Relaxed structures: Fd-3m La2Hf2O7(110) on F-43m YNiSb(110)

1 cell of La2Hf2O7(110) on 3 of YNiSb(110), with [1-10] along [1-1-2]; the film is strained by +1.8% and +1.8% in the plane and −1.2% along its normal. The learned potential PET-MAD placed the film on the substrate, for up to three pairs of terminations. DFT then relaxed up to 6 Å on each side of the interface, with the rest of the substrate held and the rest of the film rigid, and the same atoms of each slab alone.

The interface (20 Hf, 20 La, 30 Ni, 70 O, 30 Sb and 30 Y atoms), relaxed in r2SCAN+rVV10:
200
Lattice="4.4633 6.312 0 -8.9265 6.312 0 0 0 56" pbc="T T F"
Y -2.234 3.201 7.346
Y 2.229 3.201 7.346
Sb -6.695 6.377 7.285
Sb -2.231 6.377 7.285
Sb 2.232 6.377 7.285
Y -2.234 9.513 7.346
Ni -0.003 1.512 7.537
Ni -4.467 7.824 7.537
Ni -0.003 7.824 7.537
Sb -4.465 3.168 9.571
Sb -0.002 3.168 9.571
Ni -2.232 4.711 9.588
Ni 2.231 4.711 9.588
Y -4.463 6.306 9.594
Y 0.001 6.306 9.594
Sb -4.465 9.48 9.571
Ni -2.232 11.023 9.588
Y -4.463 12.618 9.594
Ni 0 1.578 11.821
Y -2.232 3.156 11.821
Y 2.232 3.156 11.821
Sb -6.695 6.312 11.821
Sb -2.232 6.312 11.821
Sb 2.232 6.312 11.821
Ni -4.463 7.89 11.821
Ni 0 7.89 11.821
Y -2.232 9.468 11.821
Y 0 0 14.052
Sb -4.463 3.156 14.052
Sb 0 3.156 14.052
Ni -6.695 4.734 14.052
Ni -2.232 4.734 14.052
Ni 2.232 4.734 14.052
Y -4.463 6.312 14.052
Y 0 6.312 14.052
Sb -4.463 9.468 14.052
Ni 0 1.578 16.284
Y -2.232 3.156 16.284
Y 2.232 3.156 16.284
Sb -6.695 6.312 16.284
Sb -2.232 6.312 16.284
Sb 2.232 6.312 16.284
Ni -4.463 7.89 16.284
Ni 0 7.89 16.284
Y -2.232 9.468 16.284
Y 0 0 18.516
Sb -4.463 3.156 18.516
Sb 0 3.156 18.516
Ni -6.695 4.734 18.516
Ni -2.232 4.734 18.516
Ni 2.232 4.734 18.516
Y -4.463 6.312 18.516
Y 0 6.312 18.516
Sb -4.463 9.468 18.516
Ni 0 1.578 20.747
Y -2.232 3.156 20.747
Y 2.232 3.156 20.747
Sb -6.695 6.312 20.747
Sb -2.232 6.312 20.747
Sb 2.232 6.312 20.747
Ni -4.463 7.89 20.747
Ni 0 7.89 20.747
Y -2.232 9.468 20.747
Ni -2.235 4.758 22.94
Sb -0.032 9.463 22.947
Sb 0.012 3.139 22.958
Ni -6.692 4.744 22.967
Ni 2.233 4.732 22.983
Y -4.461 6.313 22.986
Y 0.011 6.3 23.004
Y 4.447 6.295 22.981
Sb -4.445 9.461 22.967
Ni 0.004 1.551 25.103
Y -2.311 3.14 25.096
Sb -6.693 6.365 25.22
Sb -2.24 6.358 25.23
Ni -0.022 7.832 25.215
Ni -4.439 7.856 25.22
Y -6.603 9.507 25.207
Y -2.221 9.491 25.222
Sb 2.203 6.328 25.347
Sb -0.028 3.325 27
Ni -2.299 4.73 27.197
Ni -6.659 4.732 27.254
Y 0.057 0.114 27.518
Sb -4.447 3.296 27.503
Y -4.474 6.389 27.477
Sb -4.421 9.524 27.523
Ni 2.179 4.875 27.67
Y -0.179 6.453 27.683
O -0.212 0.645 29.601
O 2.083 4.396 29.6
La -0.314 3.401 29.979
O 0.059 6.234 29.958
Hf 2.267 6.426 29.989
O -2.406 2.116 30.399
La -5.553 9.5 31.272
O -1.836 4.629 31.441
O -5.443 7.092 31.591
O 1.037 2.577 31.694
La -7.839 6.452 31.7
Hf -1.028 6.528 31.742
O -3.537 10.484 31.705
Hf -3.328 3.214 31.83
O 2.898 5.877 31.761
O -0.636 8.522 31.753
O -2.53 7.019 33.028
O -4.326 4.448 33.144
O 0.197 5.952 33.143
O -2.416 2.303 33.3
La -2.286 9.607 33.35
Hf -4.58 6.543 33.378
Hf 2.258 6.452 33.641
La 0.186 3.262 33.693
O -0.239 0.682 33.911
O -6.53 5.983 33.882
O -4.708 8.549 33.88
O 2.339 4.469 34.045
O 1.518 2.226 35.437
La -3.423 3.421 35.431
O -1.162 4.158 35.428
O -3.786 6.014 35.377
Hf -7.815 6.441 35.438
O 1.435 6.998 35.425
O -1.155 8.854 35.389
Hf -5.556 9.627 35.421
La -1.204 6.511 35.466
O -3.799 10.728 35.456
O -0.237 0.671 36.959
O 2.402 4.41 36.959
O -6.513 5.984 36.958
O -4.691 8.558 36.96
La -0.028 3.327 37.296
Hf -4.493 6.486 37.298
Hf 2.204 6.484 37.296
La -2.259 9.639 37.298
O -2.461 2.246 37.636
O -4.289 4.413 37.638
O 0.181 5.984 37.635
O -2.469 6.984 37.638
O 1.103 2.528 39.173
Hf -3.375 3.328 39.174
O -1.554 4.408 39.177
O 2.923 5.977 39.173
La -7.84 6.483 39.173
Hf -1.143 6.483 39.173
O -5.215 6.992 39.172
O -0.731 8.559 39.171
La -5.608 9.64 39.173
O -3.39 10.44 39.174
O -2.46 2.246 40.712
O -4.293 4.41 40.71
O 0.182 5.984 40.709
O -2.469 6.984 40.71
La -0.028 3.327 41.049
Hf -4.491 6.484 41.048
Hf 2.202 6.486 41.05
La -2.26 9.639 41.048
O -0.238 0.672 41.39
O 2.406 4.413 41.39
O -6.514 5.984 41.387
O -4.692 8.558 41.388
O 1.5 2.247 42.923
La -3.376 3.328 42.925
O -1.159 4.128 42.925
O -3.772 5.977 42.925
Hf -7.838 6.483 42.925
La -1.145 6.483 42.925
O 1.48 6.992 42.924
O -1.129 8.84 42.925
Hf -5.607 9.64 42.925
O -3.786 10.72 42.929
O -0.238 0.7 44.439
O 2.379 4.402 44.437
O -6.504 5.975 44.425
O -4.698 8.56 44.441
La 0.076 3.236 44.702
Hf 2.277 6.431 44.705
Hf -4.567 6.529 44.938
La -2.236 9.651 44.989
O -2.394 2.246 45.069
O 0.202 5.933 45.069
O -4.288 4.457 45.308
O -2.515 6.978 45.306
Hf -3.26 3.148 46.577
O 2.899 5.987 46.588
Hf -0.951 6.46 46.559
O -0.589 8.466 46.569
O -3.514 10.53 46.619
O 0.926 2.673 46.713
O -5.488 7.191 46.677
La -5.605 9.602 46.718
O -1.642 4.478 46.827
La -7.836 6.505 46.786
O -2.535 2.146 48.162
O 0.201 6.03 48.173
Hf 2.355 6.414 48.389
La -0.051 3.57 48.502
O -0.219 0.734 48.728
O 2.212 4.35 48.709

The strained slab of Fd-3m La2Hf2O7(110) alone (20 Hf, 20 La and 70 O atoms), relaxed in r2SCAN+rVV10:
110
Lattice="4.4633 6.312 0 -8.9265 6.312 0 0 0 33.6" pbc="T T F"
O -0.26 0.793 7.254
O 2.199 4.376 7.265
La -0.111 3.532 7.47
Hf 2.319 6.43 7.582
O -2.542 2.189 7.792
O 0.178 6.053 7.782
O -1.639 4.479 9.142
La -7.889 6.533 9.203
La -5.654 9.66 9.246
O 0.909 2.679 9.266
O -5.524 7.221 9.268
O -3.535 10.546 9.304
Hf -3.258 3.158 9.401
O 2.859 6.023 9.384
Hf -0.948 6.455 9.413
O -0.582 8.464 9.4
O -4.301 4.483 10.609
O -2.536 6.983 10.618
O -2.394 2.266 10.906
O 0.19 5.926 10.906
La -2.222 9.64 10.898
Hf -4.589 6.555 10.965
La 0.057 3.265 11.29
Hf 2.263 6.448 11.302
O -0.237 0.681 11.528
O 2.403 4.416 11.531
O -6.506 5.951 11.522
O -4.668 8.571 11.515
O 1.496 2.254 13.036
O -3.799 6.001 12.984
Hf -7.808 6.45 13.04
O -1.171 8.876 12.98
Hf -5.562 9.628 13.043
La -3.44 3.416 13.067
O -1.205 4.165 13.06
La -1.253 6.522 13.065
O 1.446 7.029 13.057
O -3.837 10.759 13.104
O -0.243 0.68 14.573
O 2.396 4.419 14.572
O -6.519 5.992 14.572
O -4.698 8.567 14.574
La -0.034 3.336 14.91
Hf -4.499 6.495 14.912
Hf 2.198 6.492 14.91
La -2.266 9.648 14.912
O -2.467 2.254 15.25
O 0.174 5.992 15.249
O -4.295 4.422 15.252
O -2.476 6.993 15.252
O 1.097 2.537 16.787
Hf -3.381 3.337 16.787
O -1.56 4.417 16.791
O 2.917 5.986 16.787
La -7.846 6.492 16.787
Hf -1.149 6.492 16.787
O -5.221 7.001 16.786
O -0.738 8.568 16.785
La -5.614 9.649 16.787
O -3.396 10.449 16.788
O -2.466 2.255 18.326
O -4.299 4.419 18.324
O 0.176 5.992 18.323
O -2.475 6.992 18.324
La -0.034 3.336 18.663
Hf -4.497 6.492 18.662
Hf 2.196 6.495 18.663
La -2.266 9.648 18.662
O -0.244 0.681 19.003
O 2.4 4.422 19.004
O -6.521 5.992 19
O -4.698 8.566 19.001
O 1.494 2.256 20.537
La -3.382 3.337 20.539
O -1.165 4.137 20.539
O -3.778 5.986 20.539
Hf -7.844 6.492 20.538
La -1.151 6.492 20.539
O 1.474 7.001 20.538
O -1.135 8.849 20.538
Hf -5.613 9.649 20.539
O -3.792 10.729 20.543
O -6.51 5.983 22.038
O -0.244 0.709 22.053
O 2.373 4.411 22.051
O -4.704 8.569 22.054
La 0.07 3.245 22.316
Hf 2.271 6.439 22.318
Hf -4.573 6.538 22.552
La -2.242 9.659 22.602
O -2.4 2.255 22.683
O 0.196 5.942 22.683
O -4.294 4.465 22.922
O -2.521 6.987 22.92
Hf -3.266 3.157 24.191
O 2.893 5.996 24.202
Hf -0.957 6.469 24.173
O -0.595 8.475 24.182
O -3.521 10.539 24.233
O 0.92 2.682 24.327
O -5.494 7.2 24.29
La -5.611 9.611 24.332
O -1.649 4.486 24.441
La -7.842 6.514 24.4
O -2.542 2.155 25.776
O 0.195 6.039 25.787
Hf 2.349 6.423 26.003
La -0.058 3.578 26.116
O -0.225 0.743 26.341
O 2.205 4.359 26.323
